Relaxed point defects in K2PtC2 (P-3m1)

Each is one defect in a periodic cell, named by the atoms that it adds and removes. Nearby atoms may have rearranged, and its site needn't be the most stable one. Unless it was free, the lattice is the bulk crystal's, which may come from another functional.

One interstitial H atom (C20HK20Pt10, charge +1), loosely relaxed in HSE06:
51
Lattice="7.6163 -4.3973 -5.1959 5.0775 8.7946 -5.1959 10.1551 0 5.1959" pbc="T T T"
H 12.718 3.319 -9.048
C 12.709 4.374 -8.4
C 10.156 0.004 -7.168
C 17.782 4.415 -7.164
C 12.705 4.365 -7.133
K 12.703 1.383 -6.57
K 10.126 5.898 -6.639
Pt 10.152 0 -5.193
Pt 7.636 4.416 -5.195
Pt 12.702 4.403 -5.213
Pt 17.766 4.416 -5.195
K 5.116 2.933 -3.76
K 7.616 -1.433 -3.723
K 12.707 -1.445 -3.742
K 10.139 2.929 -3.71
K 15.263 2.908 -3.738
K 20.167 2.902 -3.709
K 7.79 7.301 -3.705
K 12.705 7.362 -3.735
C 5.101 -0.001 -3.225
C 10.148 -0.008 -3.221
C 15.249 0.002 -3.224
C 7.63 4.424 -3.225
C 12.707 4.409 -3.232
C 17.757 4.423 -3.225
C 5.116 0.005 -1.968
C 10.156 0.009 -1.965
C 15.246 -0.002 -1.967
C 7.639 4.424 -1.968
C 12.711 4.406 -1.976
C 17.783 4.407 -1.968
K 15.199 -2.904 -1.499
K 2.618 1.482 -1.5
K 12.722 1.467 -1.452
K 15.264 5.799 -1.55
K 10.204 -2.895 -1.438
K 7.626 1.501 -1.45
K 17.76 1.472 -1.402
K 10.181 5.872 -1.429
Pt 5.124 0.02 0.001
Pt 15.245 -0.013 0.003
Pt 10.179 0.053 0.012
Pt 7.645 4.404 0.003
Pt 12.731 4.413 -0.01
Pt 15.252 8.709 -0.024
K 12.722 -1.451 1.441
K 10.177 2.989 1.457
C 5.118 0.034 1.971
C 10.176 0.046 1.967
C 12.728 4.407 1.967
C 10.173 0.014 3.223

One interstitial H atom (C20HK20Pt10, atomic moments summing to 0.6 μB), relaxed in HSE06:
51
Lattice="7.6163 -4.3973 -5.1959 5.0775 8.7946 -5.1959 10.1551 0 5.1959" pbc="T T T"
C 12.755 4.435 -8.494
C 10.182 -0.003 -7.222
C 12.77 4.433 -7.241
C 17.811 4.401 -7.179
K 10.127 5.906 -6.78
K 12.695 1.474 -6.662
H 11.111 3.848 -5.507
Pt 10.186 -0.017 -5.251
Pt 12.629 4.367 -5.265
Pt 7.621 4.408 -5.208
Pt 17.807 4.405 -5.209
K 12.728 -1.46 -3.778
K 7.64 -1.447 -3.786
K 5.09 2.949 -3.771
K 7.638 7.329 -3.774
K 12.707 7.308 -3.778
K 15.273 2.94 -3.728
K 20.357 2.946 -3.723
K 10.078 2.872 -3.475
C 10.181 -0.029 -3.286
C 12.671 4.362 -3.282
C 5.086 0.014 -3.241
C 15.267 0.012 -3.24
C 7.611 4.416 -3.24
C 17.795 4.414 -3.24
C 5.082 0.017 -1.984
C 10.161 -0.005 -2.03
C 15.269 0.011 -1.983
C 7.617 4.41 -1.983
C 12.68 4.376 -2.026
C 17.78 4.41 -1.982
K 10.224 -2.915 -1.552
K 15.254 -2.924 -1.492
K 12.729 1.447 -1.475
K 2.559 1.469 -1.499
K 10.162 5.893 -1.474
K 15.238 5.864 -1.482
K 7.588 1.462 -1.436
K 17.823 1.49 -1.449
Pt 10.15 0.015 -0.062
Pt 12.696 4.4 -0.056
Pt 5.088 0 -0.014
Pt 15.253 0.005 -0.014
Pt 7.636 4.405 -0.014
K 12.681 -1.448 1.409
K 10.177 2.943 1.45
C 10.147 0.01 1.904
C 12.713 4.405 1.913
C 5.108 0.002 1.956
C 10.162 0.002 3.161
Pt 10.189 0.02 5.127

One interstitial H atom (C20HK20Pt10, charge -1), relaxed in HSE06:
51
Lattice="7.6163 -4.3973 -5.1959 5.0775 8.7946 -5.1959 10.1551 0 5.1959" pbc="T T T"
C 12.763 4.44 -8.492
C 10.177 -0.019 -7.223
C 12.78 4.413 -7.233
C 17.836 4.399 -7.18
K 10.134 5.918 -6.834
K 12.681 1.502 -6.615
H 10.932 3.98 -5.503
Pt 10.184 -0.034 -5.252
Pt 12.576 4.335 -5.263
Pt 7.621 4.417 -5.208
Pt 17.837 4.404 -5.21
K 7.651 -1.472 -3.77
K 5.081 2.976 -3.773
K 15.259 2.969 -3.769
K 12.728 7.233 -3.834
K 12.719 -1.473 -3.749
K 20.385 2.948 -3.657
K 7.631 7.333 -3.74
K 10.096 2.87 -3.479
C 10.179 -0.043 -3.29
C 12.693 4.346 -3.29
C 5.094 0.027 -3.241
C 15.264 0.001 -3.237
C 7.604 4.414 -3.241
C 17.804 4.423 -3.24
C 5.093 0.031 -1.984
C 10.168 -0.015 -2.032
C 15.271 -0.001 -1.98
C 7.609 4.404 -1.983
C 12.684 4.369 -2.028
C 17.774 4.424 -1.982
K 10.191 -2.959 -1.476
K 15.274 -2.945 -1.508
K 2.565 1.463 -1.494
K 7.6 1.469 -1.453
K 12.74 1.472 -1.498
K 17.832 1.514 -1.453
K 10.175 5.886 -1.507
K 15.216 5.859 -1.498
Pt 10.164 0.026 -0.067
Pt 12.687 4.4 -0.054
Pt 5.108 0.005 -0.016
Pt 15.262 0.005 -0.012
Pt 7.635 4.395 -0.011
K 12.677 -1.453 1.414
K 10.18 2.95 1.447
C 10.151 0.019 1.901
C 12.702 4.401 1.91
C 5.133 -0.004 1.954
C 10.176 0.003 3.159
Pt 10.203 0.021 5.124
